Relaxed structures from a DFT study of the reaction In* + ZrCl4(g) → [1 Zr in In's place, with 1 Cl adsorbed]* + InCl3(g) at a top In atom (originally bonded to 5 O) on bare bixbyite In2O3(111)

They can include metastable forms and reference structures, such as a clean host or a free molecule. Learned potentials proposed many of the starting structures, and made any amorphous part.

A slab (ClIn47O72Zr), relaxed in r2SCAN+rVV10 with the first 40 atoms held:
121
Lattice="14.3236 0 0 -7.1618 12.4046 0 0 0 27.5" pbc="T T F"
O -0.072 6.263 6
O 1.769 9.211 6
O -1.705 9.331 6
O 3.417 6.011 6.369
O -3.668 6.436 6.37
O 0.243 12.359 6.369
O 10.505 0.03 6.508
O 8.788 2.981 6.468
O 1.933 3.287 6.508
O 5.347 3.3 6.468
O 7.343 6.12 6.468
O 9.039 9.083 6.508
In -0.003 8.268 6.784
In 6.966 1.944 6.857
In 9.152 5.06 6.857
In 5.36 5.396 6.857
In -1.804 5.543 6.966
In 3.259 8.071 6.965
In -1.463 11.191 6.966
In 10.611 2.016 7.104
In 3.6 2.203 7.105
In 1.517 5.307 7.093
In 7.267 8.181 7.105
In -3.327 8.433 7.094
In 1.802 11.065 7.093
In 0.326 2.225 7.333
In -5.4 11.005 7.333
In 5.066 11.575 7.333
O 1.904 0.682 7.372
O 12.775 1.308 7.37
O 6.798 10.41 7.373
O 5.116 0.781 7.595
O 11.085 4.04 7.595
O 5.277 7.579 7.595
O -0.346 4.232 7.854
O 3.665 9.989 7.854
O -3.326 10.585 7.854
O 1.596 7.308 8.069
O -1.633 7.364 8.07
O 0.03 10.133 8.069
O 7.213 2.2 8.959
O 5.461 5.032 8.968
O 8.812 5.155 8.956
O 10.518 1.816 9.232
O 3.512 2.386 9.238
O 7.479 8.196 9.24
O 1.911 4.877 9.33
O -3.916 8.298 9.371
O 1.978 11.654 9.361
O 0.316 1.986 9.47
O -5.595 11.16 9.478
O 5.285 11.681 9.467
In 5.358 1.262 9.736
In 12.586 1.359 9.829
In 10.539 3.99 9.752
In 5.574 7.126 9.784
In 6.857 10.22 9.835
In 2.048 0.851 9.881
In -0.006 4.137 9.975
In 7.182 4.136 9.955
In -3.587 10.337 9.976
In 3.582 10.346 9.971
In 3.77 4.308 10.126
In 1.724 6.917 10.126
In -2.05 7.438 10.121
In 0.31 10.449 10.111
In 8.723 1.143 10.188
In 8.967 6.983 10.193
O -0.338 6.262 10.478
O 1.887 9.019 10.453
O -1.57 9.534 10.482
O -1.938 3.392 10.577
O 5.183 9.041 10.582
O -3.247 12.378 10.588
O 6.839 0.062 10.712
O 10.835 5.883 10.713
O 3.787 6.443 10.75
O 5.592 3.053 11.049
O 8.869 3.212 10.985
O 7.096 6.058 10.987
O 1.688 0.984 11.947
O 12.738 0.954 11.877
O 7.138 10.536 11.886
O 0.342 4.035 12.081
O -3.837 10.09 12.098
O 3.492 10.689 12.096
O 3.329 4.099 12.18
O 9.043 0.697 12.366
O 1.501 7.001 12.444
O 9.196 7.484 12.354
In -0.324 6.023 12.638
O -1.912 7.58 12.586
In 2.107 9.092 12.593
In -1.767 9.659 12.617
O 0.363 10.255 12.578
In 7.081 0.044 12.835
In 10.717 6.069 12.843
In -1.505 2.956 12.857
In 3.531 6.146 12.949
In 5.347 9.58 12.858
In -3.834 12.251 12.855
In 11.083 0.185 12.989
Zr 5.208 3.189 13.028
In 8.623 9.48 12.989
In 1.804 2.842 13.122
In 8.993 2.868 13.08
In 7.337 6.319 13.081
In 0.017 0.012 13.167
O -1.954 4.969 13.429
O 5.523 5.18 13.428
O 3.809 8.187 13.399
O -1.876 11.6 13.43
O 6.952 2.168 13.455
O 8.955 4.959 13.468
O 3.796 1.88 13.561
O 10.916 2.242 13.583
O 6.915 8.297 13.583
O -5.444 11.346 13.949
O 5.407 11.443 13.942
O 0.057 1.996 13.964
Cl 2.19 4.919 14.829

A slab (ClIn47O72Zr), relaxed in r2SCAN+rVV10 with the first 40 atoms held:
121
Lattice="14.3236 0 0 -7.1618 12.4046 0 0 0 27.5" pbc="T T F"
O -0.072 6.263 6
O 1.769 9.211 6
O -1.705 9.331 6
O 3.417 6.011 6.369
O -3.668 6.436 6.37
O 0.243 12.359 6.369
O 10.505 0.03 6.508
O 8.788 2.981 6.468
O 1.933 3.287 6.508
O 5.347 3.3 6.468
O 7.343 6.12 6.468
O 9.039 9.083 6.508
In -0.003 8.268 6.784
In 6.966 1.944 6.857
In 9.152 5.06 6.857
In 5.36 5.396 6.857
In -1.804 5.543 6.966
In 3.259 8.071 6.965
In -1.463 11.191 6.966
In 10.611 2.016 7.104
In 3.6 2.203 7.105
In 1.517 5.307 7.093
In 7.267 8.181 7.105
In -3.327 8.433 7.094
In 1.802 11.065 7.093
In 0.326 2.225 7.333
In -5.4 11.005 7.333
In 5.066 11.575 7.333
O 1.904 0.682 7.372
O 12.775 1.308 7.37
O 6.798 10.41 7.373
O 5.116 0.781 7.595
O 11.085 4.04 7.595
O 5.277 7.579 7.595
O -0.346 4.232 7.854
O 3.665 9.989 7.854
O -3.326 10.585 7.854
O 1.596 7.308 8.069
O -1.633 7.364 8.07
O 0.03 10.133 8.069
O 8.806 5.179 8.945
O 7.185 2.216 8.968
O 5.45 5.034 8.97
O 10.516 1.826 9.229
O 7.485 8.2 9.234
O 3.511 2.387 9.251
O 1.972 11.643 9.343
O 1.914 4.871 9.368
O -3.927 8.292 9.352
O 0.303 1.983 9.479
O -5.601 11.144 9.467
O 5.285 11.682 9.468
In 10.533 3.995 9.749
In 2.045 0.829 9.827
In 5.37 1.239 9.761
In 5.596 7.136 9.755
In 6.848 10.219 9.83
In 12.564 1.346 9.887
In 7.175 4.156 9.948
In -0.021 4.136 9.974
In -3.593 10.326 9.965
In 3.576 10.35 9.98
In 1.724 6.928 10.119
In -2.055 7.447 10.114
In 0.306 10.454 10.127
In 8.711 1.149 10.167
In 3.768 4.295 10.167
In 8.97 6.985 10.188
O -1.597 9.532 10.445
O -0.317 6.284 10.481
O 1.91 8.992 10.486
O -1.941 3.397 10.594
O 5.184 9.032 10.579
O -3.26 12.37 10.57
O 10.847 5.887 10.708
O 3.799 6.44 10.706
O 6.845 0.072 10.763
O 8.856 3.28 10.967
O 7.084 6.07 10.991
O 5.514 3.112 11.062
O 1.673 0.923 11.891
O 12.682 0.95 11.941
O 7.139 10.544 11.877
O 0.342 4.049 12.09
O -3.843 10.087 12.087
O 3.511 10.692 12.093
O 9.101 0.795 12.223
O 9.203 7.495 12.341
O 3.268 4.212 12.358
O 0.333 10.197 12.429
In -0.335 6.054 12.617
O 1.544 6.968 12.586
O -1.918 7.59 12.568
In -1.77 9.677 12.587
In 2.109 9.143 12.652
In 10.725 6.074 12.838
In 3.666 6.263 12.827
In -3.804 12.228 12.835
In -1.537 2.948 12.882
In 5.358 9.621 12.855
In 1.788 2.746 12.955
In 8.623 9.492 12.986
In 0.09 12.377 12.967
In 9.015 2.876 13.057
Zr 5.248 3.182 13.054
In 7.371 6.335 13.08
In 14.314 0.004 13.168
In 10.981 0.158 13.155
O 6.969 2.202 13.44
O -1.937 4.982 13.435
O 5.528 5.202 13.442
O 3.834 8.224 13.43
O -1.838 11.613 13.395
O 3.773 1.897 13.506
O 8.971 4.976 13.472
O 6.918 8.307 13.577
O 10.912 2.27 13.653
O -5.437 11.364 13.934
O 0.098 2.016 13.952
O 5.426 11.44 13.974
Cl 1.78 11.704 14.831

A slab (ClIn47O72Zr), relaxed in r2SCAN+rVV10 with the first 40 atoms held:
121
Lattice="14.3236 0 0 -7.1618 12.4046 0 0 0 27.5" pbc="T T F"
O -0.072 6.263 6
O 1.769 9.211 6
O -1.705 9.331 6
O 3.417 6.011 6.369
O -3.668 6.436 6.37
O 0.243 12.359 6.369
O 10.505 0.03 6.508
O 8.788 2.981 6.468
O 1.933 3.287 6.508
O 5.347 3.3 6.468
O 7.343 6.12 6.468
O 9.039 9.083 6.508
In -0.003 8.268 6.784
In 6.966 1.944 6.857
In 9.152 5.06 6.857
In 5.36 5.396 6.857
In -1.804 5.543 6.966
In 3.259 8.071 6.965
In -1.463 11.191 6.966
In 10.611 2.016 7.104
In 3.6 2.203 7.105
In 1.517 5.307 7.093
In 7.267 8.181 7.105
In -3.327 8.433 7.094
In 1.802 11.065 7.093
In 0.326 2.225 7.333
In -5.4 11.005 7.333
In 5.066 11.575 7.333
O 1.904 0.682 7.372
O 12.775 1.308 7.37
O 6.798 10.41 7.373
O 5.116 0.781 7.595
O 11.085 4.04 7.595
O 5.277 7.579 7.595
O -0.346 4.232 7.854
O 3.665 9.989 7.854
O -3.326 10.585 7.854
O 1.596 7.308 8.069
O -1.633 7.364 8.07
O 0.03 10.133 8.069
O 7.188 2.206 8.971
O 5.437 5.018 8.958
O 8.805 5.148 8.954
O 10.515 1.823 9.239
O 3.503 2.391 9.243
O 7.477 8.194 9.231
O 1.923 4.864 9.348
O -3.912 8.295 9.334
O 1.975 11.643 9.382
O 0.316 1.986 9.469
O -5.601 11.145 9.469
O 5.294 11.67 9.477
In 5.351 1.257 9.735
In 2.049 0.823 9.819
In 12.582 1.352 9.837
In 10.542 4.014 9.78
In 5.597 7.129 9.753
In 6.873 10.207 9.889
In -0.012 4.134 9.962
In 7.167 4.14 9.95
In -3.59 10.322 9.975
In 3.585 10.338 9.982
In 1.718 6.916 10.11
In -2.056 7.442 10.13
In 0.293 10.446 10.12
In 8.724 1.145 10.198
In 3.766 4.298 10.156
In 8.975 6.973 10.165
O -0.302 6.26 10.444
O 1.874 8.999 10.487
O -1.581 9.567 10.489
O -1.929 3.387 10.58
O 5.18 9.027 10.598
O -3.252 12.381 10.567
O 6.842 0.078 10.721
O 3.788 6.45 10.698
O 10.839 5.889 10.753
O 8.848 3.209 10.983
O 7.03 6.027 10.979
O 5.507 3.095 11.065
O 1.663 0.924 11.879
O 12.734 0.96 11.89
O 7.176 10.495 11.942
O 0.345 4.045 12.079
O -3.855 10.107 12.08
O 3.489 10.688 12.106
O 9.095 7.499 12.206
O 3.256 4.21 12.338
O 9.033 0.714 12.389
O -1.851 7.59 12.42
In -0.349 6.042 12.587
O 1.541 6.953 12.564
In 2.088 9.105 12.621
O 0.344 10.25 12.607
In -1.821 9.651 12.66
In 7.081 0.038 12.842
In 3.664 6.264 12.819
In -3.846 12.22 12.832
In -1.533 2.987 12.86
In 5.386 9.595 12.88
In 11.072 0.192 12.995
In 1.776 2.74 12.952
In 10.699 6.251 12.968
In 9.001 2.913 13.082
Zr 5.211 3.201 13.051
In 7.361 6.347 13.061
In 8.702 9.421 13.156
In -7.153 12.388 13.169
O -1.965 5.009 13.408
O 5.497 5.205 13.447
O 3.816 8.23 13.433
O -1.885 11.622 13.424
O 3.754 1.903 13.508
O 6.937 2.196 13.451
O 8.95 4.989 13.463
O 10.912 2.251 13.591
O 6.899 8.286 13.646
O 0.076 2.014 13.936
O -5.443 11.39 13.966
O 5.394 11.458 13.96
Cl -3.84 8.159 14.802

A slab (ClIn47O72Zr), relaxed in r2SCAN+rVV10 with the first 40 atoms held:
121
Lattice="14.3236 0 0 -7.1618 12.4046 0 0 0 27.5" pbc="T T F"
O -0.072 6.263 6
O 1.769 9.211 6
O -1.705 9.331 6
O 3.417 6.011 6.369
O -3.668 6.436 6.37
O 0.243 12.359 6.369
O 10.505 0.03 6.508
O 8.788 2.981 6.468
O 1.933 3.287 6.508
O 5.347 3.3 6.468
O 7.343 6.12 6.468
O 9.039 9.083 6.508
In -0.003 8.268 6.784
In 6.966 1.944 6.857
In 9.152 5.06 6.857
In 5.36 5.396 6.857
In -1.804 5.543 6.966
In 3.259 8.071 6.965
In -1.463 11.191 6.966
In 10.611 2.016 7.104
In 3.6 2.203 7.105
In 1.517 5.307 7.093
In 7.267 8.181 7.105
In -3.327 8.433 7.094
In 1.802 11.065 7.093
In 0.326 2.225 7.333
In -5.4 11.005 7.333
In 5.066 11.575 7.333
O 1.904 0.682 7.372
O 12.775 1.308 7.37
O 6.798 10.41 7.373
O 5.116 0.781 7.595
O 11.085 4.04 7.595
O 5.277 7.579 7.595
O -0.346 4.232 7.854
O 3.665 9.989 7.854
O -3.326 10.585 7.854
O 1.596 7.308 8.069
O -1.633 7.364 8.07
O 0.03 10.133 8.069
O 8.794 5.155 8.94
O 7.195 2.225 8.955
O 5.461 5.018 8.954
O 10.519 1.817 9.234
O 3.502 2.388 9.246
O 7.484 8.202 9.235
O 1.917 4.864 9.352
O -3.924 8.297 9.356
O 1.98 11.652 9.365
O 0.322 1.996 9.476
O -5.593 11.135 9.474
O 5.274 11.681 9.474
In 5.346 1.269 9.725
In 10.531 3.981 9.741
In 5.609 7.135 9.745
In 2.045 0.817 9.828
In 12.592 1.359 9.838
In 6.847 10.225 9.838
In 7.175 4.146 9.94
In -0.022 4.165 9.989
In -3.561 10.32 9.992
In 3.561 10.325 9.998
In 3.772 4.302 10.143
In 1.721 6.913 10.121
In -2.061 7.445 10.125
In 0.311 10.454 10.122
In 8.717 1.149 10.176
In 8.97 6.977 10.176
O -0.332 6.275 10.489
O 1.893 8.991 10.493
O -1.571 9.55 10.49
O -1.936 3.392 10.583
O 5.183 9.034 10.588
O -3.252 12.374 10.576
O 6.833 0.125 10.687
O 10.802 5.854 10.681
O 3.84 6.429 10.671
O 8.851 3.218 10.976
O 7.086 6.054 10.983
O 5.522 3.104 11.058
O 1.675 0.914 11.893
O 12.745 0.967 11.89
O 7.13 10.542 11.888
O 0.341 4.078 12.113
O -3.81 10.072 12.123
O 3.466 10.674 12.132
O 3.283 4.196 12.331
O 9.174 7.48 12.334
O 9.044 0.734 12.364
O 1.625 6.876 12.38
O -2.031 7.552 12.383
O 0.387 10.376 12.379
In -0.335 6.147 12.679
In 2.008 9.06 12.682
In -1.687 9.611 12.679
In 7.074 0.065 12.803
In 10.713 6.058 12.807
In 3.688 6.264 12.787
In -3.815 12.201 12.835
In 1.784 2.751 12.939
In -1.502 2.99 12.861
In 5.331 9.607 12.86
In 11.074 0.19 12.981
Zr 5.213 3.198 13.041
In 8.627 9.481 12.977
In 9.006 2.876 13.069
In 7.363 6.34 13.07
In 0.008 0.001 13.172
O 6.942 2.197 13.447
O -1.937 5.002 13.435
O 5.523 5.208 13.44
O 3.799 8.221 13.433
O -1.859 11.595 13.428
O 3.77 1.888 13.5
O 8.956 4.96 13.467
O 10.93 2.256 13.583
O 6.902 8.308 13.577
O 0.098 2.011 13.945
O -5.446 11.35 13.943
O 5.403 11.462 13.953
Cl 0.001 8.283 14.544
